Relaxed structures: I4/mmm Ba2HfS4(001) on Fd-3m Ge(111)

3 cells of Ba2HfS4(001) on 5 of Ge(111), with [1-10] along [1-21]; the film is strained by −0.4% and −4.2% in the plane and +1.5% along its normal. The learned potential PET-MAD placed the film on the substrate, for up to three pairs of terminations. DFT then relaxed up to 6 Å on each side of the interface, with the rest of the substrate held and the rest of the film rigid, and the same atoms of each slab alone.

The interface (18 Ba, 70 Ge, 5 H, 9 Hf and 36 S atoms), relaxed in r2SCAN+rVV10:
138
Lattice="0 6.9296 0 -10.002 -3.4648 0 0 0 60.48" pbc="T T F"
H -7.991 -2.309 7.246
H -9.992 1.156 7.246
H -5.991 1.156 7.246
H -1.99 1.156 7.246
H -3.99 4.621 7.246
Ge -7.993 -2.308 8.787
Ge -9.993 1.157 8.787
Ge -5.992 1.157 8.787
Ge -1.992 1.157 8.787
Ge -3.992 4.622 8.787
Ge -9.994 -1.153 9.567
Ge -5.993 -1.153 9.567
Ge -7.994 2.312 9.567
Ge -3.993 2.312 9.567
Ge -1.992 5.776 9.567
Ge -9.995 -1.154 12.012
Ge -5.994 -1.154 12.012
Ge -7.994 2.31 12.012
Ge -3.993 2.311 12.012
Ge -1.993 5.775 12.012
Ge -7.995 0 12.834
Ge -3.994 0 12.834
Ge -9.995 3.465 12.834
Ge -5.994 3.465 12.834
Ge -1.993 3.465 12.834
Ge -8.002 0 15.283
Ge -4.001 0 15.283
Ge 0 0 15.283
Ge -6.001 3.465 15.283
Ge -2 3.465 15.283
Ge -8.002 -2.31 16.099
Ge -6.001 1.155 16.099
Ge -2 1.155 16.099
Ge -4.001 4.62 16.099
Ge 0 4.62 16.099
Ge -8.002 -2.31 18.549
Ge -6.001 1.155 18.549
Ge -2 1.155 18.549
Ge -4.001 4.62 18.549
Ge 0 4.62 18.549
Ge -6.001 -1.155 19.366
Ge -8.002 2.31 19.366
Ge -4.001 2.31 19.366
Ge 0 2.31 19.366
Ge -2 5.775 19.366
Ge -6.001 -1.155 21.816
Ge -8.002 2.31 21.816
Ge -4.001 2.31 21.816
Ge 0 2.31 21.816
Ge -2 5.775 21.816
Ge -8.002 0 22.633
Ge -4.001 0 22.633
Ge 0 0 22.633
Ge -6.001 3.465 22.633
Ge -2 3.465 22.633
Ge -7.983 0.017 25.104
Ge -4.006 -0.011 25.087
Ge -0.003 0.026 25.084
Ge -6.001 3.451 25.088
Ge -2.026 3.485 25.105
Ge -7.99 -2.304 25.875
Ge -2.017 1.162 25.875
Ge -0.002 4.641 25.862
Ge -5.972 1.161 25.96
Ge -4.037 4.628 25.957
Ge -8.075 -2.335 28.322
Ge -1.934 1.132 28.324
Ge -0.002 4.613 28.324
Ge -6.009 1.208 28.455
Ge -4.001 4.675 28.453
Ge -6.12 -1.137 29.21
Ge -8.066 2.322 29.206
Ge -3.891 2.33 29.209
Ge -0.002 2.329 29.161
Ge -1.942 5.786 29.202
S -6.542 -1.062 31.515
S -3.48 2.404 31.516
S -0.012 6.053 32.026
Ba -3.328 -0.937 32.191
Ba -6.698 2.527 32.195
Ba -0.013 2.501 32.329
S -5.023 0.789 34.428
S -5.005 4.254 34.423
Hf -0.013 5.982 34.436
S -8.317 0.76 34.494
S -1.713 0.802 34.544
S -1.711 4.227 34.501
S -8.316 -2.664 34.551
Hf -6.665 -0.953 34.758
Hf -3.363 2.513 34.758
Ba -3.346 -0.945 36.863
Ba -6.68 2.52 36.863
Ba -0.012 2.52 36.863
S -6.682 -0.947 37.156
S -3.348 2.518 37.156
S -0.014 5.982 37.156
S -3.348 -0.949 39.969
S -6.682 2.516 39.969
S -0.014 2.516 39.969
Ba -6.681 -0.945 40.262
Ba -3.347 2.52 40.262
Ba -0.013 5.985 40.262
S -8.348 -2.678 42.555
Hf -3.347 -0.945 42.557
S -8.349 0.788 42.556
S -5.014 0.787 42.555
S -1.681 0.788 42.556
Hf -6.681 2.52 42.557
Hf -0.013 2.52 42.557
S -5.015 4.253 42.556
S -1.68 4.252 42.555
Ba -6.68 -0.945 44.85
Ba -3.346 2.52 44.85
Ba -0.012 5.984 44.85
S -3.348 -0.947 45.143
S -6.682 2.517 45.143
S -0.014 2.518 45.143
S -6.682 -0.949 47.956
S -3.348 2.516 47.956
S -0.014 5.981 47.956
Ba -3.347 -0.945 48.249
Ba -6.681 2.52 48.249
Ba -0.013 2.52 48.249
S -8.35 -2.679 50.534
S -8.353 0.78 50.531
S -5.016 0.785 50.534
S -1.685 0.78 50.531
S -5.019 4.245 50.531
S -1.682 4.25 50.534
Hf -6.681 -0.948 50.574
Hf -3.347 2.517 50.574
Hf -0.013 5.982 50.574
Ba -3.345 -0.95 52.733
Ba -6.679 2.515 52.733
Ba -0.011 2.515 52.733
S -6.681 -0.951 53.123
S -3.347 2.514 53.123
S -0.013 5.979 53.123

The strained slab of I4/mmm Ba2HfS4(001) alone (18 Ba, 9 Hf and 36 S atoms), relaxed in r2SCAN+rVV10:
63
Lattice="0 6.9296 0 -10.002 -3.4648 0 0 0 34.56" pbc="T T F"
S -6.687 -0.923 6.699
S -3.353 2.542 6.699
S -0.019 6.006 6.699
Ba -3.352 -0.921 7.073
Ba -6.686 2.544 7.073
Ba -0.018 2.544 7.073
S -8.354 -2.655 9.298
Hf -6.687 -0.922 9.25
S -8.353 0.811 9.298
S -5.019 0.81 9.298
S -1.685 0.811 9.298
Hf -3.353 2.542 9.25
S -5.019 4.276 9.298
S -1.685 4.275 9.298
Hf -0.019 6.007 9.25
Ba -3.352 -0.92 11.587
Ba -6.686 2.545 11.587
Ba -0.018 2.545 11.587
S -6.688 -0.922 11.88
S -3.354 2.542 11.88
S -0.02 6.007 11.88
S -3.354 -0.924 14.693
S -6.688 2.541 14.693
S -0.02 2.541 14.693
Ba -6.687 -0.92 14.986
Ba -3.353 2.545 14.986
Ba -0.019 6.01 14.986
S -8.354 -2.653 17.279
Hf -3.353 -0.92 17.281
S -8.355 0.813 17.28
S -5.02 0.812 17.279
S -1.687 0.813 17.28
Hf -6.687 2.545 17.281
Hf -0.019 2.545 17.281
S -5.021 4.277 17.28
S -1.686 4.277 17.279
Ba -6.686 -0.92 19.574
Ba -3.352 2.545 19.574
Ba -0.018 6.009 19.574
S -3.354 -0.922 19.867
S -6.688 2.542 19.867
S -0.02 2.542 19.867
S -6.688 -0.924 22.68
S -3.354 2.541 22.68
S -0.02 6.006 22.68
Ba -3.353 -0.92 22.973
Ba -6.687 2.545 22.973
Ba -0.019 2.545 22.973
S -8.356 -2.655 25.257
Hf -6.687 -0.923 25.298
S -8.359 0.805 25.255
S -5.022 0.81 25.257
S -1.691 0.805 25.255
Hf -3.353 2.542 25.298
S -5.025 4.27 25.255
S -1.688 4.275 25.257
Hf -0.019 6.007 25.298
Ba -3.352 -0.925 27.457
Ba -6.685 2.54 27.457
Ba -0.018 2.54 27.457
S -6.687 -0.926 27.847
S -3.353 2.539 27.847
S -0.019 6.004 27.847
